Relaxed structures from a DFT study of interstitial C at the coincidence interface of tetragonal MoSi2(110) with TiN(001)

They can include metastable forms and reference structures, such as a clean host or a free molecule. Learned potentials proposed many of the starting structures, and made any amorphous part.

A periodic cell (CMo36N48Si72Ti48), relaxed in r2SCAN with the first 42 atoms held:
205
Lattice="9.0347 0 0 -2.2909 11.755 0 0 0 22.8702" pbc="T T T"
N 0.234 2.967 19.016
N 0.354 5.9 19.038
N 3.402 5.889 19.049
N 6.381 5.885 19.012
N 0.542 8.801 19.038
N 3.549 8.817 19.012
N 6.528 8.812 19.049
N 0.661 11.735 19.016
Ti 1.741 4.432 19.087
Ti 7.868 4.49 19.138
Ti 1.939 7.335 19.089
Ti -1.043 7.367 19.089
Ti 2.062 10.212 19.138
Ti -0.845 10.27 19.087
N 3.169 2.986 19.243
N 6.285 2.974 19.232
Ti 4.832 4.366 19.161
Ti 5.098 10.336 19.161
N -2.274 11.716 19.243
N 3.646 11.728 19.232
Ti 4.453 1.367 19.298
Ti 7.768 1.58 19.298
Ti 4.965 7.351 19.362
Ti 1.593 1.473 19.489
Mo 2.753 3.388 21.63
Mo -1.858 11.313 21.63
Si 2.808 0.728 21.701
Si 0.378 2.219 21.701
Mo 7.155 3.436 21.716
Si 0.463 4.779 21.66
Si 2.681 6.054 21.713
Si 7.207 6.079 21.724
Si 2.723 8.623 21.724
Si 7.25 8.648 21.713
Si 0.433 9.923 21.66
Mo 2.775 11.266 21.716
Si 7.232 0.849 21.844
Si 4.989 2.098 21.844
Si 4.942 4.861 21.774
Si 4.988 9.841 21.774
Mo 0.448 7.351 21.876
Mo 4.965 7.351 21.97
Si 1.563 0.212 1.058
Si 6.086 0.193 1.118
Mo 3.818 1.508 1.089
Mo 8.361 1.538 1.088
Si 1.586 2.832 1.059
Si 6.096 2.851 1.116
Si -0.71 4.144 1.068
Si 3.797 4.121 1.069
Mo 1.558 5.41 1.121
Si -0.695 6.749 1.116
Si 1.552 8.053 1.113
Mo -0.7 9.39 1.116
Mo 3.811 9.387 1.148
Si 1.568 10.653 1.071
Si 6.096 10.677 1.067
Mo 6.084 5.41 1.151
Si 3.798 6.751 1.161
Si 6.093 8.053 1.158
Si 2.696 0.915 3.365
Si 7.221 0.923 3.364
Si 0.421 2.218 3.362
Si 4.929 2.207 3.363
Mo 2.682 3.512 3.354
Mo 7.204 3.511 3.362
Si 0.426 4.833 3.358
Si 4.941 4.836 3.362
Si 2.654 6.127 3.37
Si 7.179 6.133 3.372
Mo 0.412 7.445 3.373
Mo 4.93 7.445 3.385
Si 2.678 8.755 3.376
Si 7.205 8.764 3.378
Si 0.397 10.053 3.361
Si 4.92 10.051 3.361
Mo -1.856 11.375 3.351
Mo 2.655 11.372 3.361
Si 1.54 0.3 5.614
Si 6.055 0.295 5.611
Mo 3.797 1.609 5.621
Mo 8.328 1.605 5.624
Si 1.547 2.918 5.618
Si 6.06 2.921 5.609
Si -0.739 4.218 5.609
Si 3.776 4.212 5.607
Mo 1.527 5.519 5.615
Mo 6.049 5.524 5.617
Si -0.721 6.843 5.619
Si 3.793 6.842 5.623
Si 1.506 8.138 5.644
Si 6.036 8.138 5.636
Mo -0.745 9.465 5.624
Mo 3.779 9.458 5.612
Si 1.526 10.755 5.618
Si 6.055 10.762 5.614
Mo 7.159 3.586 7.846
Mo 0.381 7.566 7.841
Si 4.899 10.123 7.845
Si 2.688 0.986 7.899
Si 7.2 1.014 7.874
Si 0.38 2.31 7.902
Si 4.9 2.292 7.893
Mo 2.655 3.582 7.873
Si 0.383 4.949 7.851
Si 4.884 4.929 7.851
Si 2.629 6.226 7.894
Si 7.148 6.252 7.886
Mo 4.887 7.544 7.853
Si 2.638 8.836 7.884
Si 7.186 8.844 7.942
Si 0.36 10.126 7.912
Mo -1.863 11.451 7.905
Mo 2.626 11.464 7.866
Si 6.087 0.319 10.021
Si 8.11 4.6 9.956
Mo 1.411 5.608 10.006
Mo 5.949 5.629 9.983
Mo 3.77 9.534 9.996
Si 1.709 2.885 10.087
Si 6.015 3.088 10.079
Si 1.449 8.17 10.126
Si 5.985 8.191 10.095
Si 1.574 10.765 10.101
Si 5.995 10.846 10.056
Si 1.496 0.433 10.159
Mo 3.856 1.648 10.17
Mo 8.286 1.703 10.153
Si 3.743 4.313 10.151
Si 3.685 6.994 10.166
Mo -0.779 9.598 10.284
Si -0.865 7.02 10.704
C 0.346 3.737 10.922
Ti 3.428 5.768 12.47
Ti -2.211 11.714 12.522
Ti 0.647 11.663 12.455
N -0.872 10.124 12.639
N 4.567 1.376 12.67
N 7.66 1.41 12.655
Ti 0.46 5.671 12.689
Ti 6.386 5.749 12.719
N -1.042 7.178 12.655
Ti 3.534 8.638 12.688
Ti 6.523 8.788 12.741
Ti 3.637 11.582 12.703
Ti 6.226 2.826 12.774
Ti 0.181 2.851 12.779
Ti 3.219 2.888 12.845
N 2.008 7.248 12.831
Ti 0.619 8.735 12.794
N 2.103 10.183 12.803
N 5.166 10.225 12.787
N 1.596 1.413 12.861
N 4.796 4.289 12.885
N 7.75 4.293 12.94
N 4.985 7.271 12.871
N 1.869 4.326 12.968
N 0.375 5.812 14.842
Ti -1.045 7.255 14.844
Ti 4.974 7.279 14.845
N 0.542 8.749 14.825
N 3.56 8.765 14.841
N 6.574 8.758 14.814
Ti 2.144 10.245 14.84
N 0.714 11.689 14.842
N 6.748 11.693 14.837
Ti 1.59 1.376 14.869
Ti 4.611 1.383 14.901
Ti 7.619 1.377 14.887
N 0.195 2.87 14.904
N 3.206 2.862 14.916
N 6.199 2.854 14.895
Ti 7.79 4.329 14.921
Ti 1.809 4.362 14.941
Ti 4.807 4.363 14.923
N 3.397 5.813 14.896
N 6.384 5.814 14.858
Ti 1.986 7.265 14.882
Ti -0.88 10.245 14.873
Ti 5.146 10.246 14.859
N 3.73 11.695 14.859
Ti 0.538 8.794 16.944
Ti 3.012 0.001 17.016
N 1.596 1.435 17.04
Ti 0.173 2.864 17.023
Ti 3.189 2.887 17.038
N 1.795 4.383 17.048
N 7.807 4.377 17.05
Ti 0.374 5.857 16.982
Ti 3.431 5.882 17.047
Ti 6.379 5.867 17.009
N -1.052 7.33 16.986
N 1.964 7.317 17.007
N 4.972 7.327 17.015
Ti 3.567 8.778 17.011
Ti 6.527 8.777 16.985
N -0.885 10.258 16.987
N 2.128 10.263 17.02
N 5.146 10.274 17.042
Ti -2.286 11.743 17.038
Ti 3.724 11.737 17.017
N 4.607 1.44 17.084
N 7.62 1.429 17.077
Ti 6.216 2.886 17.065
N 4.798 4.363 17.075

A periodic cell (CMo36N48Si72Ti48), relaxed in r2SCAN with the first 42 atoms held:
205
Lattice="9.0347 0 0 -2.2909 11.755 0 0 0 22.8702" pbc="T T T"
N 0.234 2.967 19.016
N 0.354 5.9 19.038
N 3.402 5.889 19.049
N 6.381 5.885 19.012
N 0.542 8.801 19.038
N 3.549 8.817 19.012
N 6.528 8.812 19.049
N 0.661 11.735 19.016
Ti 1.741 4.432 19.087
Ti 7.868 4.49 19.138
Ti 1.939 7.335 19.089
Ti -1.043 7.367 19.089
Ti 2.062 10.212 19.138
Ti -0.845 10.27 19.087
N 3.169 2.986 19.243
N 6.285 2.974 19.232
Ti 4.832 4.366 19.161
Ti 5.098 10.336 19.161
N -2.274 11.716 19.243
N 3.646 11.728 19.232
Ti 4.453 1.367 19.298
Ti 7.768 1.58 19.298
Ti 4.965 7.351 19.362
Ti 1.593 1.473 19.489
Mo 2.753 3.388 21.63
Mo -1.858 11.313 21.63
Si 2.808 0.728 21.701
Si 0.378 2.219 21.701
Mo 7.155 3.436 21.716
Si 0.463 4.779 21.66
Si 2.681 6.054 21.713
Si 7.207 6.079 21.724
Si 2.723 8.623 21.724
Si 7.25 8.648 21.713
Si 0.433 9.923 21.66
Mo 2.775 11.266 21.716
Si 7.232 0.849 21.844
Si 4.989 2.098 21.844
Si 4.942 4.861 21.774
Si 4.988 9.841 21.774
Mo 0.448 7.351 21.876
Mo 4.965 7.351 21.97
Si 1.586 0.141 1.055
Si 6.109 0.122 1.114
Mo 3.844 1.437 1.087
Mo 8.386 1.465 1.088
Si 1.609 2.762 1.054
Si 6.12 2.781 1.115
Si -0.689 4.075 1.067
Si 3.818 4.051 1.064
Mo 1.579 5.339 1.118
Mo 6.104 5.34 1.149
Si -0.672 6.676 1.11
Si 1.575 7.98 1.112
Mo -0.677 9.318 1.119
Si 1.591 10.584 1.063
Si 6.118 10.607 1.064
Si 3.821 6.676 1.154
Si 6.116 7.978 1.157
Mo 3.831 9.317 1.15
Si 0.441 9.919 3.348
Si 2.738 0.781 3.354
Si 7.264 0.79 3.358
Si 0.462 2.084 3.358
Si 4.971 2.074 3.359
Mo 2.722 3.379 3.352
Mo 7.246 3.38 3.361
Si 0.469 4.697 3.356
Si 4.981 4.699 3.356
Si 2.695 5.987 3.369
Si 7.221 5.995 3.369
Mo 0.454 7.307 3.375
Mo 4.97 7.306 3.382
Si 2.72 8.618 3.366
Si 7.246 8.626 3.365
Si 4.96 9.916 3.356
Mo -1.814 11.238 3.351
Mo 2.696 11.24 3.36
Si 1.601 0.105 5.6
Si 6.113 0.099 5.603
Mo 3.852 1.418 5.617
Mo 8.383 1.413 5.615
Si 1.607 2.719 5.611
Si 6.124 2.725 5.604
Si -0.672 4.018 5.612
Si 3.833 4.009 5.609
Mo 1.593 5.314 5.629
Mo 6.109 5.319 5.616
Si -0.655 6.637 5.62
Si 3.849 6.635 5.617
Si 1.575 7.931 5.623
Si 6.09 7.931 5.612
Mo -0.675 9.251 5.617
Mo 3.84 9.254 5.611
Si 1.588 10.559 5.599
Si 6.113 10.569 5.603
Si 4.974 4.664 7.845
Mo 4.969 7.255 7.838
Si 7.261 8.574 7.842
Si 4.97 9.874 7.83
Mo 2.696 11.214 7.841
Si 2.75 0.736 7.9
Si 7.271 0.769 7.854
Si 0.459 2.05 7.906
Si 4.962 2.027 7.869
Mo 2.716 3.327 7.905
Mo 7.255 3.333 7.862
Si 0.489 4.657 7.907
Si 2.699 5.948 7.93
Si 7.24 5.941 7.875
Mo 0.474 7.251 7.871
Si 2.719 8.581 7.875
Si 0.452 9.878 7.873
Mo -1.8 11.225 7.86
Si 6.114 0.04 10.013
Si 6.101 2.718 10.017
Mo 6.083 5.251 10.001
Si 6.202 7.624 9.987
Mo -0.699 9.205 10.009
Mo 3.885 9.256 9.974
Si 6.046 10.749 9.993
Si 3.859 3.976 10.081
Si -0.732 4.059 10.101
Si 3.823 6.668 10.144
Si 1.609 10.463 10.093
Si 1.597 0.075 10.187
Mo 3.921 1.342 10.199
Mo 8.331 1.427 10.17
Si 1.655 2.595 10.169
Mo 1.591 5.248 10.207
Si -0.6 6.606 10.193
Si 1.581 7.93 10.161
C 6.125 9.176 10.824
Ti 0.287 3.045 12.378
N 4.541 1.465 12.62
N 7.693 1.55 12.619
Ti 3.123 2.965 12.565
Ti 2.957 0.007 12.701
Ti 6.358 3.087 12.669
N 1.789 4.539 12.677
Ti 3.409 5.885 12.735
Ti 3.617 11.678 12.663
Ti 0.044 0.092 12.804
N 4.799 4.427 12.805
N 7.86 4.481 12.816
Ti 0.356 5.946 12.844
Ti 6.419 6.009 12.782
N -1.074 7.404 12.827
N 1.984 7.409 12.843
Ti 3.53 8.78 12.792
Ti 0.535 8.864 12.842
Ti 6.584 8.905 12.809
N -0.904 10.3 12.833
N 2.107 10.303 12.795
N 1.584 1.526 12.858
N 4.992 7.399 12.88
N 5.138 10.395 12.938
N 3.006 0.05 14.841
Ti 4.606 1.518 14.816
N 3.198 2.973 14.835
N 6.208 2.958 14.845
N 3.38 5.892 14.843
N 0 0.054 14.891
N 6.014 0.06 14.871
Ti 1.597 1.537 14.851
Ti 7.613 1.517 14.865
N 0.196 2.979 14.861
Ti 1.795 4.43 14.896
Ti 4.809 4.415 14.859
Ti 7.795 4.403 14.864
N 0.369 5.91 14.864
N 6.39 5.898 14.857
Ti -1.068 7.377 14.928
Ti 1.977 7.384 14.91
Ti 4.954 7.372 14.894
N 0.537 8.854 14.869
N 3.553 8.861 14.87
N 6.55 8.869 14.922
Ti -0.878 10.341 14.931
Ti 2.153 10.339 14.889
Ti 5.125 10.342 14.907
Ti 0.008 0.05 17.016
Ti 3.013 0.056 17.006
N 1.601 1.496 17.031
Ti 0.171 2.915 17.022
Ti 3.193 2.935 17.03
Ti 6.218 2.946 17.028
N 1.789 4.421 17.005
N 4.789 4.403 17.045
N 7.811 4.418 17.028
Ti 0.364 5.888 16.957
Ti 3.421 5.908 17.012
Ti 6.364 5.902 17.003
N -1.06 7.37 17.028
N 1.956 7.354 17.017
N 4.967 7.363 17.04
Ti 0.535 8.842 16.971
Ti 3.556 8.819 17.005
Ti 6.509 8.816 17.023
N -0.891 10.311 17.038
N 2.128 10.318 17.038
Ti 6.008 0.055 17.065
N 4.605 1.496 17.056
N 7.618 1.486 17.072
N 5.134 10.328 17.075

A periodic cell (CMo36N48Si72Ti48), relaxed in r2SCAN with the first 42 atoms held:
205
Lattice="9.0347 0 0 -2.2909 11.755 0 0 0 22.8702" pbc="T T T"
N 0.234 2.967 19.016
N 0.354 5.9 19.038
N 3.402 5.889 19.049
N 6.381 5.885 19.012
N 0.542 8.801 19.038
N 3.549 8.817 19.012
N 6.528 8.812 19.049
N 0.661 11.735 19.016
Ti 1.741 4.432 19.087
Ti 7.868 4.49 19.138
Ti 1.939 7.335 19.089
Ti -1.043 7.367 19.089
Ti 2.062 10.212 19.138
Ti -0.845 10.27 19.087
N 3.169 2.986 19.243
N 6.285 2.974 19.232
Ti 4.832 4.366 19.161
Ti 5.098 10.336 19.161
N -2.274 11.716 19.243
N 3.646 11.728 19.232
Ti 4.453 1.367 19.298
Ti 7.768 1.58 19.298
Ti 4.965 7.351 19.362
Ti 1.593 1.473 19.489
Mo 2.753 3.388 21.63
Mo -1.858 11.313 21.63
Si 2.808 0.728 21.701
Si 0.378 2.219 21.701
Mo 7.155 3.436 21.716
Si 0.463 4.779 21.66
Si 2.681 6.054 21.713
Si 7.207 6.079 21.724
Si 2.723 8.623 21.724
Si 7.25 8.648 21.713
Si 0.433 9.923 21.66
Mo 2.775 11.266 21.716
Si 7.232 0.849 21.844
Si 4.989 2.098 21.844
Si 4.942 4.861 21.774
Si 4.988 9.841 21.774
Mo 0.448 7.351 21.876
Mo 4.965 7.351 21.97
Si 6.081 0.141 1.117
Si 1.557 0.16 1.056
Mo 3.815 1.457 1.089
Mo 8.358 1.485 1.093
Si 1.58 2.781 1.059
Si 6.092 2.8 1.118
Si -0.718 4.093 1.069
Si 3.789 4.069 1.065
Mo 1.55 5.358 1.122
Si -0.701 6.695 1.109
Si 1.545 7.999 1.115
Mo -0.707 9.337 1.121
Si 1.563 10.604 1.067
Si 6.091 10.628 1.067
Mo 6.074 5.358 1.153
Si 3.792 6.696 1.152
Si 6.087 7.999 1.16
Mo 3.802 9.336 1.15
Si 2.683 0.816 3.361
Si 7.211 0.827 3.364
Si 0.408 2.119 3.368
Si 4.916 2.109 3.366
Mo 2.667 3.414 3.359
Mo 7.192 3.414 3.368
Si 0.414 4.732 3.357
Si 4.927 4.734 3.358
Si 2.639 6.022 3.368
Si 7.166 6.032 3.373
Mo 0.397 7.343 3.377
Mo 4.915 7.343 3.384
Si 2.665 8.656 3.365
Si 7.191 8.663 3.367
Si 0.384 9.956 3.354
Si 4.905 9.953 3.361
Mo -1.868 11.274 3.359
Mo 2.642 11.275 3.363
Si 1.519 0.158 5.624
Si 6.036 0.156 5.611
Mo 3.776 1.469 5.623
Mo 8.307 1.464 5.63
Si 1.53 2.77 5.623
Si 6.048 2.778 5.613
Si -0.752 4.069 5.618
Si 3.756 4.06 5.617
Mo 1.509 5.37 5.634
Mo 6.029 5.373 5.622
Si -0.738 6.689 5.626
Si 3.764 6.689 5.606
Si 1.488 7.985 5.616
Si 6.006 7.989 5.617
Mo -0.76 9.305 5.626
Mo 3.755 9.309 5.612
Si 1.506 10.614 5.604
Si 6.034 10.623 5.61
Mo 4.842 7.338 7.827
Si 4.851 9.967 7.836
Mo 2.59 11.285 7.844
Si 2.649 0.805 7.916
Si 7.18 0.835 7.881
Si 0.363 2.105 7.93
Si 4.876 2.095 7.876
Mo 2.627 3.39 7.91
Mo 7.158 3.399 7.878
Si 0.39 4.71 7.902
Si 4.871 4.743 7.857
Si 2.593 6.014 7.923
Si 7.121 6.027 7.88
Mo 0.351 7.317 7.887
Si 2.59 8.647 7.858
Si 7.146 8.653 7.862
Si 0.329 9.941 7.881
Mo -1.909 11.286 7.902
Si 5.767 8.194 9.933
Si 6.032 0.103 10.005
Si 5.987 2.845 10.032
Mo 5.991 5.415 10.004
Mo 3.669 9.352 9.96
Si 3.786 4.053 10.095
Si 8.193 4.091 10.127
Si -0.633 6.549 10.118
Si 3.669 6.781 10.138
Mo -0.851 9.264 10.068
Si 1.439 10.578 10.066
Si 5.989 10.638 10.138
Si 1.491 0.13 10.215
Mo 3.84 1.426 10.178
Mo 8.213 1.489 10.248
Si 1.57 2.67 10.174
Mo 1.492 5.311 10.165
Si 1.439 8.002 10.212
C 6.95 7.311 10.938
Ti 0.312 3.026 12.477
N 4.577 1.442 12.606
N 7.725 1.526 12.609
Ti 3.169 2.936 12.642
Ti 6.417 3.107 12.614
Ti 3.487 5.843 12.587
Ti 6.641 8.798 12.626
Ti -2.204 11.741 12.617
N 1.839 4.51 12.703
Ti 6.531 6.043 12.728
Ti 3.6 8.747 12.746
Ti 3.654 11.682 12.65
Ti 0.689 11.753 12.663
N 4.854 4.395 12.828
N 7.917 4.505 12.811
N 2.156 10.299 12.813
N 5.217 10.312 12.836
N 1.615 1.503 12.851
Ti 0.458 5.952 12.873
N 2.061 7.382 12.876
N 5.015 7.366 12.883
Ti 0.598 8.858 12.854
N -0.818 10.263 12.87
N -0.878 7.425 13.002
N 3.041 0.036 14.838
N 6.061 0.037 14.831
Ti 1.605 1.496 14.825
Ti 4.655 1.51 14.809
Ti 7.643 1.473 14.8
N 6.249 2.945 14.835
N 0.226 2.963 14.836
N 3.23 2.951 14.831
Ti 4.847 4.417 14.838
N 0.026 0.029 14.854
Ti 1.859 4.431 14.899
Ti 7.821 4.394 14.862
N 0.421 5.894 14.887
N 3.43 5.88 14.851
N 6.434 5.891 14.862
Ti 4.995 7.346 14.876
Ti -1.02 7.38 14.947
Ti 2.045 7.376 14.919
N 6.595 8.845 14.862
N 0.598 8.852 14.897
N 3.601 8.852 14.852
Ti -0.861 10.315 14.916
Ti 2.205 10.341 14.883
Ti 5.184 10.314 14.858
Ti 0.015 0.035 17.034
Ti 6.032 0.038 17.029
Ti 3.028 0.051 17.004
N 1.613 1.485 17.015
N 7.637 1.479 17.047
Ti 0.19 2.907 17.014
Ti 3.219 2.935 17.006
Ti 6.237 2.931 17.044
N 1.81 4.411 17.01
N 4.815 4.397 17.041
N 7.828 4.407 17.025
Ti 0.389 5.879 16.969
Ti 3.438 5.895 17.031
Ti 6.38 5.89 17.012
N 1.98 7.349 17.025
N -1.039 7.366 17.038
N 4.99 7.359 17.029
Ti 0.56 8.844 16.985
Ti 3.583 8.816 17.002
Ti 6.535 8.82 17.035
N -0.877 10.306 17.031
N 2.149 10.313 17.035
N 5.158 10.32 17.05
N 4.626 1.487 17.051

A periodic cell (CMo36N48Si72Ti48), relaxed in r2SCAN with the first 42 atoms held:
205
Lattice="9.0347 0 0 -2.2909 11.755 0 0 0 22.8702" pbc="T T T"
N 0.234 2.967 19.016
N 0.354 5.9 19.038
N 3.402 5.889 19.049
N 6.381 5.885 19.012
N 0.542 8.801 19.038
N 3.549 8.817 19.012
N 6.528 8.812 19.049
N 0.661 11.735 19.016
Ti 1.741 4.432 19.087
Ti 7.868 4.49 19.138
Ti 1.939 7.335 19.089
Ti -1.043 7.367 19.089
Ti 2.062 10.212 19.138
Ti -0.845 10.27 19.087
N 3.169 2.986 19.243
N 6.285 2.974 19.232
Ti 4.832 4.366 19.161
Ti 5.098 10.336 19.161
N -2.274 11.716 19.243
N 3.646 11.728 19.232
Ti 4.453 1.367 19.298
Ti 7.768 1.58 19.298
Ti 4.965 7.351 19.362
Ti 1.593 1.473 19.489
Mo 2.753 3.388 21.63
Mo -1.858 11.313 21.63
Si 2.808 0.728 21.701
Si 0.378 2.219 21.701
Mo 7.155 3.436 21.716
Si 0.463 4.779 21.66
Si 2.681 6.054 21.713
Si 7.207 6.079 21.724
Si 2.723 8.623 21.724
Si 7.25 8.648 21.713
Si 0.433 9.923 21.66
Mo 2.775 11.266 21.716
Si 7.232 0.849 21.844
Si 4.989 2.098 21.844
Si 4.942 4.861 21.774
Si 4.988 9.841 21.774
Mo 0.448 7.351 21.876
Mo 4.965 7.351 21.97
Si 1.595 0.132 1.063
Si 6.119 0.114 1.12
Mo 3.854 1.428 1.093
Mo 8.397 1.457 1.092
Si 1.619 2.753 1.06
Si 6.13 2.773 1.119
Si 3.828 4.042 1.067
Si -0.678 4.067 1.071
Mo 1.59 5.332 1.121
Si -0.661 6.67 1.115
Si 1.585 7.973 1.117
Mo -0.667 9.31 1.127
Si 1.601 10.576 1.071
Si 6.129 10.6 1.071
Mo 6.114 5.333 1.153
Si 3.833 6.67 1.16
Si 6.126 7.972 1.161
Mo 3.843 9.31 1.157
Si 2.756 0.764 3.369
Si 7.284 0.774 3.37
Si 0.482 2.067 3.367
Si 4.989 2.057 3.368
Mo 2.741 3.364 3.358
Mo 7.267 3.365 3.368
Si 0.49 4.684 3.363
Si 5.001 4.686 3.36
Si 2.715 5.974 3.377
Si 7.242 5.984 3.374
Mo 0.475 7.295 3.382
Mo 4.99 7.294 3.392
Si 2.742 8.607 3.38
Si 7.266 8.614 3.379
Si 0.459 9.905 3.364
Si 4.98 9.903 3.369
Mo -1.794 11.224 3.365
Mo 2.716 11.226 3.372
Si 1.628 0.079 5.635
Si 6.144 0.076 5.624
Mo 3.882 1.394 5.632
Mo 8.415 1.386 5.631
Si 1.637 2.696 5.622
Si 6.153 2.702 5.611
Si -0.642 3.998 5.617
Si 3.862 3.988 5.614
Mo 1.622 5.297 5.639
Mo 6.138 5.3 5.616
Si -0.622 6.623 5.628
Si 3.879 6.618 5.629
Si 1.602 7.912 5.635
Si 6.121 7.918 5.634
Mo -0.645 9.232 5.639
Mo 3.867 9.236 5.629
Si 1.616 10.54 5.619
Si 6.144 10.545 5.631
Si 5.014 4.643 7.841
Mo 5.005 7.243 7.849
Si 2.789 0.709 7.935
Si 7.316 0.733 7.883
Si 0.498 2.014 7.917
Si 5.006 1.997 7.878
Mo 2.757 3.303 7.911
Mo 7.301 3.305 7.857
Si 0.532 4.628 7.911
Si 2.743 5.922 7.944
Si 7.26 5.938 7.851
Mo 0.502 7.219 7.904
Si 2.769 8.562 7.88
Si 7.289 8.552 7.918
Si 0.488 9.847 7.902
Si 5.019 9.85 7.887
Mo -1.767 11.182 7.92
Mo 2.735 11.188 7.869
Si 6.149 2.719 10.007
Mo 6.15 5.253 9.953
Mo 3.904 9.214 10.015
Si 3.914 11.742 10.02
Si -0.678 3.985 10.091
Si 3.931 3.953 10.074
Si -0.615 6.449 10.132
Si 6.09 7.776 10.094
Si 1.727 7.867 10.103
Mo -0.598 9.159 10.102
Si 1.659 10.45 10.149
Si 1.62 0.033 10.217
Mo 3.979 1.339 10.232
Mo 8.357 1.405 10.184
Si 1.688 2.558 10.167
Si 3.911 6.588 10.175
Si 6.165 10.527 10.184
Mo 1.679 5.164 10.252
C -0.515 7.613 11.618
Ti 6.418 8.969 12.32
Ti 0.261 3.035 12.451
Ti 3.112 2.986 12.527
Ti 2.938 0.016 12.61
N 4.537 1.482 12.608
N 7.671 1.541 12.621
N 1.76 4.552 12.646
Ti 3.589 11.697 12.636
Ti 0.039 0.064 12.744
Ti 6.308 3.058 12.669
Ti 0.38 6.014 12.723
Ti 6.267 5.965 12.747
N 1.583 1.527 12.849
N 4.76 4.438 12.804
N 7.817 4.488 12.787
Ti 3.345 5.904 12.775
N -1.226 7.462 12.828
Ti 3.502 8.799 12.803
Ti 0.562 8.92 12.835
N 2.099 10.328 12.826
N 1.99 7.433 12.884
N 4.939 7.407 12.861
N -0.924 10.31 12.904
N 5.126 10.365 12.896
N 2.994 0.055 14.846
N 6.012 0.061 14.848
Ti 1.592 1.524 14.828
Ti 4.593 1.525 14.816
Ti 7.598 1.508 14.835
N 0.181 2.983 14.831
N 3.178 2.977 14.824
N 6.199 2.966 14.832
Ti 7.788 4.434 14.823
N 0.346 5.922 14.827
N 6.365 5.902 14.835
N -0.011 0.059 14.875
Ti 1.764 4.433 14.892
Ti 4.79 4.422 14.871
N 3.364 5.906 14.858
Ti -1.105 7.396 14.893
Ti 1.939 7.38 14.928
Ti 4.968 7.406 14.88
N 0.528 8.868 14.893
N 3.54 8.869 14.875
N 6.536 8.868 14.913
Ti -0.916 10.32 14.906
Ti 5.146 10.338 14.892
Ti 2.155 10.368 14.903
Ti -0.002 0.049 17.02
Ti 3.011 0.068 17.014
N 1.593 1.499 17.02
N 4.599 1.5 17.048
Ti 0.164 2.923 17.012
Ti 3.182 2.94 17.03
Ti 6.211 2.946 17.009
N 1.777 4.425 16.992
N 4.782 4.404 17.045
N 7.804 4.42 17.016
Ti 0.352 5.887 16.965
Ti 3.413 5.91 17.004
Ti 6.36 5.906 16.993
N -1.068 7.375 16.996
N 1.946 7.357 17.02
N 4.963 7.366 17.034
Ti 3.559 8.828 17.003
Ti 6.498 8.819 17.045
Ti 0.525 8.85 16.983
N -0.902 10.312 17.035
N 2.119 10.322 17.038
Ti 6.005 0.051 17.057
N 7.612 1.49 17.061
N 5.132 10.329 17.067
